Relaxed structures from a DFT study of interstitial H in amorphous In-Ga-Zn oxide (In:Ga:Zn = 3:2:1)

They can include metastable forms and reference structures, such as a clean host or a free molecule. Learned potentials proposed many of the starting structures, and made any amorphous part.

A periodic cell (Ga24In36O102Zn12), relaxed in r2SCAN:
174
Lattice="13.0706 0 0 0 13.0706 0 0 0 13.0706" pbc="T T T"
Zn 5.902 8.212 0
In 2.122 12.685 0.001
Ga 10.944 2.03 0.094
O 7.02 12.248 0.192
O 12.115 9.213 0.274
Ga 5.47 11.242 0.388
O 10.367 12.022 0.363
Zn 8.147 2.461 0.615
O 8.784 9.21 0.722
In 12.284 11.32 0.751
O 6.265 1.768 0.871
O 0.662 3.119 0.925
O 10.327 3.635 0.852
O 3.213 1.318 0.98
O 4.548 4.044 1.076
Ga 7.878 5.811 1.068
Zn 0.634 8.27 1.127
Zn 4.582 5.979 1.174
O 3.849 11.733 1.153
In 10.528 8.054 1.288
O 5.91 9.718 1.368
O 6.5 6.874 1.512
O 11.48 1.14 1.612
O 7.742 4.087 1.619
Ga 0.079 5.294 1.604
In 2.637 3.406 1.696
O 9.659 6.065 1.683
O 0.921 12.228 1.653
Ga 7.138 0.072 1.85
In 3.798 9.465 2.06
O 8.535 1.25 2.217
O 1.82 5.358 2.223
O 12.391 7.072 2.196
O 1.688 9.332 2.331
Ga 4.06 0.362 2.363
In 10.052 12.742 2.392
In 6.021 3.333 2.461
O 4.107 7.358 2.528
In 7.784 9.709 2.484
O 8.241 11.677 2.526
Ga 10.252 4.433 2.566
In 12.823 2.274 2.701
O 11.538 11.215 2.796
O 12.146 4.337 2.871
O 5.702 12.706 2.954
O 4.574 2.021 3.229
O 9.915 8.631 3.33
Ga 1.218 12.352 3.445
Zn 2.598 6.596 3.491
O 1.635 2.888 3.558
O 5.084 4.926 3.563
In 5.987 6.853 3.72
O 2.888 0.019 3.779
O 7.312 8.461 3.984
Ga 11.081 9.93 4.013
O 4.291 10.031 3.997
O 0.038 0.638 4.058
Zn 8.816 1.903 4.093
O 9.934 3.491 4.089
Ga 12.173 7.031 4.072
Ga 1.189 9.442 4.12
O 7.838 5.853 4.279
O 12.517 8.829 4.406
O 9.772 0.2 4.534
O 6.986 2.669 4.495
Ga 8.982 7.293 4.571
Zn 1.039 4.363 4.675
O 10.629 6.263 4.71
Zn 2.297 1.575 4.83
Ga 5.416 1.732 4.846
O 1.137 11.12 4.795
In 5.436 11.548 4.776
O 0.433 6.169 4.918
O 2.228 8.114 4.862
Ga 4.407 4.506 5.194
O 2.812 5.419 5.271
In 11.705 12.89 5.344
O 7.367 10.931 5.425
Zn 7.54 4.385 5.533
O 10.785 10.888 5.521
O 3.932 2.714 5.603
O 5.384 7.512 5.726
Zn 3.887 8.86 5.66
In 10.942 4.445 5.835
O 5.578 0.268 5.884
O 12.892 3.61 6
In 6.832 9.011 6.145
Ga 1.768 6.778 6.2
O 8.685 8.001 6.236
In 9.014 11.811 6.224
O 5.771 4.799 6.376
O 11.27 1.571 6.549
O 4.936 10.296 6.568
O 1.627 1.292 6.662
O 9.045 3.758 6.735
O 12.631 12.133 7.036
Ga 13.026 2.103 7.078
O 8.552 0.604 7.18
O 3.202 7.644 7.299
Ga 9.687 2.062 7.367
In 1.571 12.122 7.379
In 4.794 6.254 7.54
In 3.504 2.703 7.624
O 0.803 6.721 7.736
O 11.259 8.363 7.718
In 11.997 10.265 7.723
In 6.56 0.62 7.756
O 11.161 5.056 7.977
O 9.751 10.754 7.982
O 5.542 2.359 8.092
In 9.251 8.618 8.147
O 1.133 10.014 8.223
Ga 4.772 11.013 8.233
O 3.474 12.33 8.203
O 3.533 4.699 8.267
Zn 12.062 6.752 8.335
O 7.19 9.134 8.264
O 12.907 2.07 8.889
In 1.903 8.017 8.938
O 6.153 12.04 8.865
In 9.259 4.929 8.969
O 9.875 2.651 9.104
O 5.54 6.846 9.37
O 1.105 12.624 9.396
O 2.826 2.325 9.461
O 4.601 9.633 9.5
Ga 6.302 3.008 9.642
O 7.343 4.519 9.577
O 9.004 7.043 9.557
Ga 6.145 8.568 9.621
In 11.902 3.58 9.746
Zn 10.003 11.287 9.841
O 7.229 1.418 9.932
O 11.979 10.367 9.945
O 10.868 13.023 9.993
In 2.979 0.39 10.101
O 12.724 7.445 10.196
In 2.988 4.303 10.279
In 9.248 1.1 10.45
In 0.971 10.745 10.363
In 12.742 0.507 10.55
O 2.52 6.411 10.511
O 10.559 4.795 10.642
O 0.697 4.163 10.717
O 2.264 9.044 10.753
O 8.436 12.139 10.881
In 6.399 12.663 10.905
O 5.219 3.785 10.964
In 6.253 5.727 11.016
O 9.508 9.537 11.001
In 11.53 8.803 11.241
Ga 3.87 10.121 11.21
O 4.708 0.769 11.3
Ga 8.731 7.736 11.288
O 6.897 8.19 11.319
O 2.827 11.638 11.305
In 0.55 6.112 11.478
O 1.496 1.111 11.67
O 12.118 2.247 11.745
O 5.527 10.873 11.668
Ga 3.092 7.502 11.978
Ga 0.966 2.848 12.146
O 0.22 11.833 12.075
O 2.749 3.543 12.27
O 8.067 5.895 12.261
O 10.311 7.357 12.294
O 9.307 1.758 12.377
O 4.748 6.562 12.356
In 4.606 2.407 12.612
In 10.351 5.25 12.578
In 8.808 10.979 12.602
O 3.913 9.022 12.802
O 12.4 5.467 13.024
O 1.596 7.16 12.992

A periodic cell (Ga24HIn36O102Zn12, charge -1), relaxed in r2SCAN:
175
Lattice="13.0706 0 0 0 13.0706 0 0 0 13.0706" pbc="T T T"
Zn 5.856 8.235 0.003
Ga 10.965 2.053 0.142
O 6.996 12.304 0.137
O 12.085 9.252 0.199
O 10.358 12.157 0.282
Ga 5.454 11.283 0.403
Zn 8.19 2.531 0.719
O 8.75 9.234 0.712
In 12.229 11.36 0.657
O 6.287 1.799 0.899
O 0.578 3.101 0.905
O 10.292 3.647 0.905
O 3.224 1.359 1.016
O 4.538 4.044 1.098
Ga 7.828 5.867 1.135
Zn 0.596 8.32 1.074
O 3.821 11.765 1.147
Zn 4.511 5.99 1.19
In 10.495 8.085 1.243
O 5.89 9.756 1.374
Ga 0.036 5.321 1.534
O 6.415 6.912 1.506
O 0.866 12.271 1.526
In 2.573 3.451 1.621
O 11.479 1.184 1.668
O 7.715 4.141 1.678
O 9.633 6.094 1.679
Ga 7.133 0.126 1.817
O 1.799 5.404 2.078
O 12.347 7.097 2.098
In 3.789 9.486 2.084
O 8.518 1.284 2.295
O 1.677 9.323 2.296
Ga 4.091 0.371 2.377
O 8.262 11.703 2.378
In 10.055 12.786 2.389
In 6.009 3.352 2.507
In 7.767 9.753 2.498
Ga 10.216 4.481 2.629
O 4.016 7.367 2.561
O 11.408 11.136 2.647
In 12.783 2.37 2.763
O 12.124 4.421 2.856
O 5.714 12.62 2.882
O 4.689 1.947 3.304
O 9.85 8.63 3.283
Ga 1.181 12.449 3.306
O 1.655 2.976 3.549
Zn 2.454 6.615 3.475
O 5.06 4.948 3.568
O 2.846 0.04 3.726
In 5.907 6.907 3.715
Ga 11.069 9.899 3.942
O 0.069 0.729 4.032
Ga 12.151 6.971 3.979
O 7.236 8.498 3.957
O 4.265 10.109 4.012
O 9.954 3.488 4.145
O 7.803 5.913 4.133
Ga 1.086 9.474 4.053
Zn 8.868 1.882 4.197
O 12.458 8.757 4.338
O 9.868 0.157 4.533
Ga 8.971 7.3 4.511
O 0.63 11.171 4.451
O 7.066 2.756 4.575
Zn 1.026 4.383 4.747
O 10.62 6.24 4.651
O 0.586 6.261 4.68
Zn 2.368 1.629 4.791
In 5.46 11.594 4.792
Ga 5.528 1.8 4.949
O 2.194 8.294 4.926
Ga 4.389 4.544 5.203
O 2.805 5.463 5.299
O 7.413 10.914 5.286
In 11.894 12.692 5.285
Zn 7.505 4.575 5.546
O 10.806 10.811 5.48
O 4.014 2.747 5.61
O 5.331 7.569 5.719
Zn 3.872 8.985 5.701
O 5.783 0.293 5.91
In 10.805 4.463 5.95
O 12.779 3.679 5.972
H 2.65 11.518 5.987
In 6.827 9.03 6.107
In 9.051 11.767 6.127
Ga 1.792 6.879 6.163
O 8.692 8.045 6.159
O 5.738 4.879 6.381
O 11.474 1.362 6.535
O 5.041 10.349 6.602
O 1.752 1.606 6.652
O 8.926 4.512 6.823
Ga 0.036 2.175 7.029
O 12.709 12.005 7.066
O 8.786 0.428 7.31
O 3.192 7.691 7.327
In 1.726 11.876 7.401
In 3.486 2.686 7.629
In 4.753 6.286 7.553
O 0.788 6.716 7.656
O 11.246 8.308 7.732
In 11.97 10.213 7.741
In 6.77 0.662 7.805
O 9.732 10.678 7.932
Ga 10.411 1.146 7.99
O 5.563 2.316 8.091
O 11.272 4.993 8.123
In 9.228 8.552 8.104
O 7.175 9.065 8.24
O 3.543 4.687 8.287
Zn 12.075 6.722 8.338
O 1.086 9.902 8.349
Ga 4.908 11.071 8.284
O 3.613 12.345 8.447
O 12.772 2.047 8.84
In 9.189 4.921 8.89
O 6.358 12.034 8.875
O 9.88 2.571 9.047
In 1.866 7.962 8.963
O 1.125 12.596 9.341
O 5.491 6.836 9.4
O 2.839 2.333 9.501
O 4.639 9.666 9.515
O 10.782 0.084 9.563
Ga 6.245 3.029 9.646
O 8.993 7.041 9.573
Ga 6.127 8.547 9.615
In 11.839 3.617 9.748
O 7.308 4.51 9.666
Zn 9.865 11.282 9.761
O 11.879 10.435 9.94
O 7.201 1.456 10.002
In 2.991 0.387 10.128
O 12.721 7.463 10.182
In 2.985 4.292 10.298
In 0.939 10.73 10.373
In 12.729 0.483 10.46
O 2.471 6.384 10.508
In 9.206 1.204 10.56
O 0.639 4.137 10.713
O 10.339 4.625 10.692
O 2.291 9.021 10.768
O 8.515 12.22 10.901
In 6.405 12.677 10.922
O 5.158 3.782 10.988
O 9.439 9.566 11.016
In 6.22 5.73 11.055
In 11.47 8.82 11.185
Ga 3.863 10.13 11.215
Ga 8.69 7.756 11.289
O 6.854 8.183 11.325
O 4.689 0.741 11.394
O 2.76 11.609 11.354
In 0.512 6.1 11.464
O 1.482 1.113 11.646
O 12.064 2.155 11.716
O 5.506 10.899 11.681
O 0.088 11.907 11.947
Ga 3.052 7.524 11.968
Ga 0.918 2.83 12.13
O 2.693 3.55 12.309
O 8.017 5.93 12.322
O 10.288 7.365 12.262
O 4.679 6.551 12.362
O 9.303 1.746 12.482
In 4.612 2.421 12.645
In 10.252 5.251 12.584
In 8.8 11.028 12.644
O 3.905 9.026 12.821
O 1.532 7.189 12.949
O 12.33 5.426 12.961
In 2.156 12.743 13.059

A periodic cell (Ga24HIn36O102Zn12, charge -1), relaxed in HSE06:
175
Lattice="13.0706 0 0 0 13.0706 0 0 0 13.0706" pbc="T T T"
Ga 10.952 2.057 0.131
O 12.075 9.254 0.204
O 7.007 12.271 0.175
O 10.334 12.146 0.303
Ga 5.446 11.28 0.402
In 12.213 11.368 0.641
Zn 8.16 2.499 0.707
O 8.762 9.257 0.72
O 6.264 1.786 0.899
O 0.59 3.066 0.891
O 10.283 3.656 0.88
O 3.226 1.358 1.015
O 4.509 4.036 1.107
Ga 7.827 5.852 1.114
Zn 0.597 8.328 1.069
Zn 4.533 5.986 1.193
In 10.486 8.084 1.244
O 3.828 11.775 1.152
O 5.877 9.751 1.369
Ga 0.024 5.343 1.543
O 6.425 6.904 1.504
O 0.862 12.259 1.502
In 2.555 3.449 1.611
O 7.68 4.128 1.64
O 11.451 1.199 1.664
O 9.625 6.085 1.67
Ga 7.133 0.096 1.847
O 1.788 5.4 2.06
O 12.338 7.101 2.103
In 3.806 9.474 2.108
O 8.508 1.269 2.288
O 1.706 9.293 2.304
Ga 4.092 0.378 2.382
In 10.05 12.782 2.401
In 5.992 3.349 2.495
In 7.754 9.756 2.475
O 8.256 11.7 2.46
Ga 10.22 4.469 2.602
O 4.031 7.364 2.576
O 11.41 11.145 2.629
In 12.787 2.357 2.733
O 12.12 4.401 2.833
O 5.705 12.627 2.909
O 4.694 1.95 3.309
O 9.872 8.623 3.276
Ga 1.169 12.458 3.283
O 1.633 2.987 3.539
Zn 2.461 6.596 3.47
O 5.089 4.956 3.571
O 2.82 0.07 3.703
In 5.932 6.915 3.718
O 7.242 8.523 3.946
Ga 11.078 9.91 3.923
O 0.042 0.72 4.006
Ga 12.158 6.994 3.986
O 4.283 10.125 4.014
O 9.928 3.531 4.139
O 7.814 5.94 4.147
Ga 1.102 9.478 4.052
Zn 8.876 1.899 4.18
O 12.469 8.776 4.322
O 0.648 11.173 4.424
O 9.883 0.176 4.535
Ga 8.986 7.318 4.51
O 7.067 2.761 4.574
Zn 0.988 4.384 4.75
O 0.6 6.275 4.661
O 10.64 6.273 4.682
Zn 2.374 1.653 4.783
In 5.476 11.596 4.81
Ga 5.537 1.808 4.948
O 2.196 8.312 4.955
Ga 4.394 4.554 5.194
O 2.803 5.46 5.292
In 11.907 12.686 5.289
O 10.793 10.831 5.444
O 7.402 10.927 5.351
Zn 7.504 4.583 5.547
O 4.037 2.76 5.613
O 5.353 7.578 5.715
Zn 3.893 8.979 5.69
O 5.785 0.302 5.91
In 10.78 4.501 5.95
O 12.726 3.7 5.975
H 2.639 11.636 5.981
O 8.693 8.066 6.149
In 6.833 9.034 6.111
In 9.064 11.772 6.12
Ga 1.808 6.881 6.162
O 5.729 4.899 6.38
O 11.502 1.319 6.564
O 1.75 1.726 6.635
O 5.032 10.351 6.61
O 8.925 4.535 6.837
Ga 0.023 2.209 7.038
O 12.721 11.941 7.042
O 8.786 0.413 7.316
O 3.212 7.663 7.339
In 1.721 11.817 7.425
In 3.496 2.705 7.625
In 4.765 6.276 7.572
O 0.798 6.745 7.652
O 11.247 8.302 7.728
In 6.773 0.66 7.796
In 11.972 10.192 7.766
O 9.746 10.667 7.926
Ga 10.411 1.133 7.998
O 5.57 2.307 8.095
O 11.264 4.997 8.145
In 9.235 8.546 8.085
O 7.187 9.054 8.237
O 3.557 4.683 8.308
Ga 4.909 11.057 8.294
Zn 12.087 6.723 8.353
O 1.099 9.892 8.363
O 3.582 12.282 8.497
O 12.765 2.061 8.848
In 9.188 4.925 8.901
O 6.337 12.053 8.871
In 1.889 7.958 8.96
O 9.88 2.551 9.053
O 1.107 12.589 9.343
O 5.526 6.826 9.401
O 2.86 2.32 9.49
O 4.663 9.656 9.532
O 10.775 0.076 9.574
Ga 6.249 3.019 9.649
O 9.004 7.05 9.566
Ga 6.146 8.54 9.617
O 7.313 4.498 9.67
In 11.828 3.617 9.755
Zn 9.858 11.271 9.757
O 11.896 10.396 9.943
O 7.201 1.447 10.004
In 2.977 0.381 10.129
O 12.7 7.438 10.213
In 2.983 4.273 10.299
In 0.938 10.732 10.381
In 12.722 0.477 10.46
O 2.474 6.372 10.511
In 9.197 1.193 10.556
O 0.628 4.133 10.724
O 10.327 4.606 10.7
O 2.293 9.017 10.753
O 8.495 12.216 10.902
In 6.392 12.68 10.912
O 5.169 3.771 10.994
O 9.457 9.57 11.03
In 6.22 5.709 11.053
In 11.473 8.809 11.2
Ga 3.859 10.134 11.213
Ga 8.693 7.758 11.277
O 6.873 8.213 11.325
O 4.682 0.742 11.385
O 2.739 11.6 11.373
In 0.525 6.091 11.471
O 1.481 1.093 11.646
O 12.065 2.139 11.717
O 5.487 10.931 11.681
O 0.045 11.902 11.926
Ga 3.057 7.521 11.961
Ga 0.918 2.811 12.119
O 2.697 3.528 12.289
O 8.006 5.935 12.306
O 10.274 7.366 12.273
O 4.688 6.546 12.357
O 9.299 1.753 12.463
In 4.603 2.409 12.646
In 10.265 5.26 12.575
In 8.801 11.027 12.63
O 3.914 9.021 12.8
O 1.533 7.201 12.935
O 12.336 5.432 12.964
Zn 5.854 8.226 13.061
In 2.17 12.748 13.067

A periodic cell (Ga24HIn36O102Zn12, charge +1), relaxed in r2SCAN:
175
Lattice="13.0706 0 0 0 13.0706 0 0 0 13.0706" pbc="T T T"
Ga 10.947 2.027 0.092
O 7.015 12.266 0.112
O 12.115 9.229 0.249
O 10.395 12.067 0.307
Ga 5.468 11.244 0.35
Zn 8.164 2.479 0.587
O 8.783 9.212 0.708
In 12.291 11.328 0.732
O 6.276 1.77 0.846
O 10.307 3.627 0.83
O 0.667 3.136 0.921
O 3.221 1.334 0.975
Ga 7.871 5.821 1.048
O 4.547 4.04 1.061
Zn 0.632 8.278 1.113
O 3.854 11.741 1.127
Zn 4.579 5.976 1.151
In 10.525 8.058 1.27
O 5.905 9.73 1.34
O 6.491 6.88 1.487
O 11.489 1.148 1.608
O 7.735 4.095 1.591
Ga 0.08 5.296 1.584
O 0.929 12.223 1.621
In 2.643 3.413 1.713
O 9.658 6.064 1.655
Ga 7.13 0.099 1.788
In 3.79 9.474 2.035
O 8.541 1.259 2.183
O 1.812 5.361 2.226
O 12.39 7.077 2.176
O 1.678 9.353 2.312
Ga 4.069 0.369 2.351
In 6.024 3.338 2.445
O 8.249 11.681 2.399
In 10.055 12.755 2.361
Ga 10.244 4.435 2.548
O 4.101 7.367 2.498
In 7.775 9.715 2.468
In 12.817 2.29 2.702
O 11.524 11.218 2.766
O 12.136 4.348 2.851
O 5.714 12.7 2.91
O 4.579 2.025 3.216
O 9.9 8.638 3.306
Ga 1.216 12.352 3.419
O 5.06 4.928 3.54
Zn 2.606 6.604 3.473
O 1.628 2.89 3.561
In 5.97 6.855 3.692
O 2.887 0.014 3.759
O 0.033 0.634 4.037
O 7.296 8.461 3.956
Ga 11.075 9.928 3.984
O 4.257 10.04 3.978
Zn 8.809 1.909 4.057
O 9.936 3.488 4.073
Ga 12.166 7.032 4.052
Ga 1.178 9.45 4.101
O 7.823 5.851 4.233
O 12.508 8.829 4.382
O 9.76 0.195 4.507
O 6.984 2.674 4.479
Ga 8.961 7.294 4.532
Zn 1.024 4.365 4.678
O 10.608 6.272 4.676
In 5.415 11.554 4.741
Zn 2.284 1.562 4.822
Ga 5.412 1.745 4.839
O 2.202 8.105 4.837
O 1.098 11.131 4.783
O 0.37 6.149 4.963
Ga 4.381 4.508 5.17
O 2.786 5.423 5.254
In 11.706 12.87 5.315
O 7.359 10.927 5.353
Zn 7.519 4.402 5.502
O 10.783 10.885 5.497
O 3.912 2.712 5.587
Zn 3.87 8.863 5.635
O 5.367 7.515 5.697
In 10.943 4.479 5.811
O 5.567 0.267 5.857
O 12.857 3.573 5.98
In 6.812 9.018 6.113
Ga 1.744 6.782 6.189
O 8.654 7.986 6.202
In 8.994 11.822 6.16
O 5.75 4.798 6.35
O 4.936 10.3 6.544
O 1.594 1.262 6.645
O 11.24 1.504 6.583
O 9.037 3.794 6.707
Ga 13 2.076 7.065
O 12.575 12.157 7.074
O 8.528 0.602 7.161
Ga 9.633 2.091 7.295
O 3.191 7.656 7.271
In 1.543 12.129 7.366
In 4.784 6.263 7.51
In 3.498 2.717 7.608
In 6.532 0.607 7.734
O 0.801 6.729 7.741
O 11.237 8.352 7.692
In 11.976 10.249 7.69
O 9.724 10.755 7.931
O 11.164 5.048 7.984
O 5.532 2.356 8.067
In 9.227 8.591 8.101
O 7.178 9.136 8.241
O 1.097 10.026 8.203
Ga 4.764 11.006 8.215
O 3.46 12.319 8.19
O 3.524 4.709 8.25
Zn 12.06 6.76 8.332
H 11.161 0.175 8.806
O 12.852 2.027 8.884
In 1.914 8.027 8.922
O 6.15 12.03 8.86
In 9.248 4.939 8.961
O 9.861 2.62 9.053
O 5.534 6.843 9.34
O 2.806 2.325 9.438
O 1.099 12.637 9.389
O 9.009 7.048 9.548
O 4.575 9.623 9.476
Ga 6.279 3.015 9.616
O 7.338 4.513 9.562
Ga 6.128 8.567 9.597
In 11.909 3.602 9.705
O 10.921 13.058 9.732
Zn 9.883 11.179 9.801
O 7.199 1.418 9.92
O 11.914 10.398 9.928
In 3.005 0.385 10.074
O 12.693 7.452 10.188
In 2.987 4.315 10.258
In 0.937 10.749 10.336
In 9.212 1.154 10.412
O 2.509 6.426 10.494
In 12.834 0.534 10.624
O 10.511 4.719 10.645
O 0.68 4.166 10.701
O 2.227 9.063 10.734
O 5.205 3.791 10.939
O 8.527 12.199 10.851
In 6.413 12.664 10.896
In 6.242 5.731 10.994
O 9.468 9.55 11.017
In 11.507 8.814 11.227
Ga 3.848 10.126 11.185
O 4.71 0.769 11.293
Ga 8.709 7.73 11.284
O 6.877 8.188 11.294
O 2.801 11.644 11.294
In 0.544 6.127 11.46
O 5.515 10.878 11.629
O 1.553 1.148 11.684
O 12.116 2.212 11.735
Ga 3.087 7.498 11.97
O 0.171 11.893 12.024
Ga 0.986 2.884 12.15
O 8.06 5.911 12.238
O 9.323 1.729 12.35
O 2.752 3.585 12.252
O 4.739 6.561 12.337
O 10.305 7.364 12.274
In 4.597 2.418 12.594
In 10.349 5.258 12.564
In 8.813 11.003 12.627
O 3.903 9.027 12.772
O 12.398 5.458 13.002
O 1.59 7.161 12.982
Zn 5.893 8.214 13.05
In 2.154 12.702 13.066

A periodic cell (Ga24HIn36O102Zn12, charge +1), relaxed in HSE06:
175
Lattice="13.0706 0 0 0 13.0706 0 0 0 13.0706" pbc="T T T"
Ga 10.937 2.037 0.091
O 7.017 12.243 0.147
O 12.104 9.23 0.249
Ga 5.459 11.24 0.347
O 10.374 12.066 0.318
Zn 8.133 2.449 0.576
O 8.792 9.236 0.727
In 12.27 11.333 0.708
O 6.245 1.758 0.848
O 10.306 3.642 0.816
O 0.711 3.093 0.924
O 3.212 1.329 0.963
Ga 7.867 5.814 1.021
O 4.502 4.031 1.067
Zn 0.625 8.288 1.101
O 3.865 11.755 1.133
Zn 4.577 5.97 1.153
In 10.515 8.065 1.279
O 5.893 9.727 1.337
O 7.686 4.089 1.53
O 6.493 6.87 1.485
O 11.463 1.162 1.606
Ga 0.092 5.316 1.601
O 9.648 6.057 1.647
O 0.926 12.192 1.583
Ga 7.122 0.079 1.815
In 2.642 3.383 1.77
In 3.806 9.464 2.056
O 8.529 1.242 2.172
O 1.823 5.351 2.221
O 12.383 7.073 2.177
Ga 4.054 0.372 2.344
O 1.708 9.316 2.311
In 6.003 3.334 2.421
In 10.047 12.747 2.371
Ga 10.261 4.435 2.53
O 4.114 7.367 2.516
In 7.756 9.721 2.455
O 8.232 11.679 2.461
In 12.815 2.279 2.68
O 11.499 11.193 2.724
O 12.145 4.333 2.829
O 5.703 12.756 2.961
O 4.533 2.056 3.206
O 9.921 8.608 3.309
Ga 1.195 12.353 3.384
O 5.083 4.936 3.534
Zn 2.599 6.605 3.476
O 1.594 2.887 3.591
O 2.852 0.035 3.728
In 5.989 6.863 3.689
O 7.304 8.474 3.947
O 13.05 0.605 3.977
Zn 8.814 1.917 4.035
Ga 11.076 9.927 3.966
O 4.295 10.059 3.975
O 9.922 3.511 4.051
Ga 12.159 7.036 4.057
Ga 1.177 9.445 4.086
O 7.819 5.865 4.263
O 6.961 2.668 4.446
O 12.508 8.831 4.364
O 9.777 0.211 4.502
Ga 8.97 7.296 4.537
Zn 0.986 4.361 4.71
O 10.619 6.269 4.705
O 1.09 11.126 4.729
Zn 2.256 1.545 4.845
Ga 5.396 1.735 4.802
O 2.215 8.125 4.845
In 5.432 11.564 4.76
O 0.403 6.175 4.929
Ga 4.371 4.514 5.141
O 2.783 5.42 5.261
In 11.716 12.861 5.319
O 7.351 10.948 5.402
Zn 7.496 4.383 5.496
O 10.757 10.9 5.451
O 3.911 2.712 5.601
Zn 3.888 8.877 5.626
O 5.393 7.531 5.699
In 10.898 4.47 5.819
O 5.553 0.286 5.861
O 12.804 3.585 6.007
In 6.826 9.032 6.115
Ga 1.757 6.799 6.182
O 8.658 8.005 6.193
In 9.013 11.816 6.157
O 5.712 4.796 6.349
O 4.939 10.313 6.549
O 1.461 1.159 6.579
O 11.232 1.462 6.609
O 9.038 3.747 6.679
Ga 12.972 2.07 7.071
O 12.557 12.08 7.056
O 8.537 0.575 7.168
Ga 9.634 2.071 7.312
O 3.207 7.656 7.272
In 1.508 12.153 7.382
In 4.819 6.304 7.504
In 3.716 2.837 7.631
In 6.553 0.592 7.714
O 0.812 6.763 7.732
O 11.24 8.341 7.691
In 11.994 10.215 7.737
O 9.738 10.734 7.929
O 11.137 5.045 8.008
O 5.686 2.393 8.07
In 9.237 8.582 8.084
O 7.196 9.133 8.234
O 1.103 10.023 8.229
Ga 4.744 11.018 8.214
O 3.425 12.306 8.198
O 3.587 4.772 8.303
Zn 12.071 6.752 8.34
H 11.146 0.161 8.826
O 12.84 2.033 8.892
In 1.936 8.04 8.909
O 6.117 12.062 8.858
In 9.27 4.964 9.019
O 9.852 2.599 9.068
O 2.853 2.333 9.347
O 5.58 6.86 9.332
O 1.082 12.642 9.397
O 4.593 9.639 9.481
O 7.372 4.53 9.587
O 9.035 7.069 9.559
Ga 6.147 8.59 9.599
Ga 6.361 3.01 9.67
In 11.903 3.589 9.724
Zn 9.866 11.159 9.8
O 10.921 13.041 9.75
O 11.93 10.367 9.948
O 7.222 1.403 9.975
In 2.991 0.406 10.052
In 2.964 4.31 10.248
O 12.652 7.413 10.219
In 0.941 10.755 10.338
In 9.224 1.131 10.43
O 2.502 6.429 10.493
In 12.83 0.532 10.634
O 0.675 4.163 10.707
O 10.515 4.686 10.682
O 2.232 9.067 10.717
O 8.508 12.184 10.858
In 6.398 12.672 10.891
O 5.25 3.782 10.955
In 6.228 5.732 10.989
O 9.483 9.552 11.046
In 11.503 8.799 11.24
Ga 3.845 10.139 11.179
O 4.697 0.783 11.266
Ga 8.703 7.734 11.291
O 6.887 8.239 11.295
O 2.791 11.652 11.291
In 0.557 6.122 11.464
O 5.499 10.91 11.628
O 1.562 1.144 11.661
O 12.126 2.199 11.748
Ga 3.085 7.508 11.96
O 0.156 11.899 12.011
Ga 1.002 2.874 12.152
O 2.769 3.564 12.194
O 8.039 5.947 12.218
O 9.325 1.733 12.346
O 4.736 6.564 12.332
O 10.296 7.364 12.298
In 4.581 2.415 12.588
In 10.386 5.276 12.581
In 8.812 11.004 12.625
O 3.909 9.032 12.753
O 12.43 5.442 13.01
O 1.589 7.173 12.968
Zn 5.885 8.207 13.04
In 2.155 12.705 13.054
